Relaxed structures: La4Ga2Si3Ge3

In La4Ga2Si3Ge3, every Si atom was replaced by Sn or Pb. Each began in the structure of La4Ga2Si3Ge3, and the atoms and the lattice relaxed within its symmetry.

La4Ga2Si3Ge3 (C2), relaxed in HISS:
{"group": "C2", "cell": {"a": 6.216, "b": 14.056, "c": 6.213, "beta": 91.66}, "sites": [["Ga", "4c", 0.2456, 0.1634, 0.7461], ["Ge", "2a", 0, 0.5799, 0], ["Ge", "4c", 0.249, 0.8355, 0.2505], ["La", "2a", 0, 0.9956, 0], ["La", "2b", 0, 0.4958, 0.5], ["La", "4c", 0.2498, 0.7509, 0.7499], ["Si", "2a", 0, 0.4113, 0], ["Si", "2b", 0, 0.0791, 0.5], ["Si", "2b", 0, 0.9144, 0.5]]}

La4Ga2Sn3Ge3 (C2), relaxed in PBEsol:
{"group": "C2", "cell": {"a": 6.098, "b": 16.403, "c": 6.098, "beta": 91.21}, "sites": [["Ga", "4c", 0.237, 0.8344, 0.2621], ["Ge", "2b", 0, 0.9146, 0.5], ["Ge", "4c", 0.2467, 0.184, 0.7497], ["La", "2a", 0, 0.9978, 0], ["La", "2b", 0, 0.4983, 0.5], ["La", "4c", 0.2489, 0.7486, 0.7491], ["Sn", "2a", 0, 0.4108, 0], ["Sn", "2a", 0, 0.5862, 0], ["Sn", "2b", 0, 0.0827, 0.5]]}

La4Ga2Sn3Ge3 (C2), relaxed in HISS:
{"group": "C2", "cell": {"a": 6.192, "b": 16.255, "c": 6.189, "beta": 90.33}, "sites": [["Ga", "4c", 0.2376, 0.8341, 0.2607], ["Ge", "2b", 0, 0.913, 0.5], ["Ge", "4c", 0.2462, 0.1823, 0.7489], ["La", "2a", 0, 0.9994, 0], ["La", "2b", 0, 0.4994, 0.5], ["La", "4c", 0.2489, 0.749, 0.7484], ["Sn", "2a", 0, 0.412, 0], ["Sn", "2a", 0, 0.5876, 0], ["Sn", "2b", 0, 0.0822, 0.5]]}

La4Ga2Pb3Ge3 (C2), unstable to distortion according to a learned potential, relaxed in PBEsol:
{"group": "C2", "cell": {"a": 6.097, "b": 17.163, "c": 6.095, "beta": 91.25}, "sites": [["Ga", "4c", 0.2327, 0.8331, 0.2671], ["Ge", "2b", 0, 0.9144, 0.5], ["Ge", "4c", 0.2467, 0.1904, 0.7492], ["La", "2a", 0, 0.9889, 0], ["La", "2b", 0, 0.4898, 0.5], ["La", "4c", 0.2494, 0.7505, 0.7498], ["Pb", "2a", 0, 0.4095, 0], ["Pb", "2a", 0, 0.5891, 0], ["Pb", "2b", 0, 0.0846, 0.5]]}

La4Ga2Pb3Ge3 (C2), unstable to distortion according to a learned potential, relaxed in HSE06:
{"group": "C2", "cell": {"a": 6.167, "b": 17.309, "c": 6.165, "beta": 91.19}, "sites": [["Ga", "4c", 0.2339, 0.3331, 0.7661], ["Ge", "2a", 0, 0.4137, 0], ["Ge", "4c", 0.2469, 0.6904, 0.2491], ["La", "2a", 0, 0.9893, 0], ["La", "2b", 0, 0.4885, 0.5], ["La", "4c", 0.2495, 0.2503, 0.2495], ["Pb", "2a", 0, 0.5849, 0], ["Pb", "2b", 0, 0.09, 0.5], ["Pb", "2b", 0, 0.9104, 0.5]]}

La4Ga2Pb3Ge3 (C2), unstable to distortion according to a learned potential, relaxed in HISS:
{"group": "C2", "cell": {"a": 6.163, "b": 17.224, "c": 6.16, "beta": 91.11}, "sites": [["Ga", "4c", 0.2342, 0.833, 0.2655], ["Ge", "2b", 0, 0.9124, 0.5], ["Ge", "4c", 0.2468, 0.1902, 0.749], ["La", "2a", 0, 0.989, 0], ["La", "2b", 0, 0.4897, 0.5], ["La", "4c", 0.2494, 0.7504, 0.7494], ["Pb", "2a", 0, 0.4103, 0], ["Pb", "2a", 0, 0.5907, 0], ["Pb", "2b", 0, 0.0851, 0.5]]}
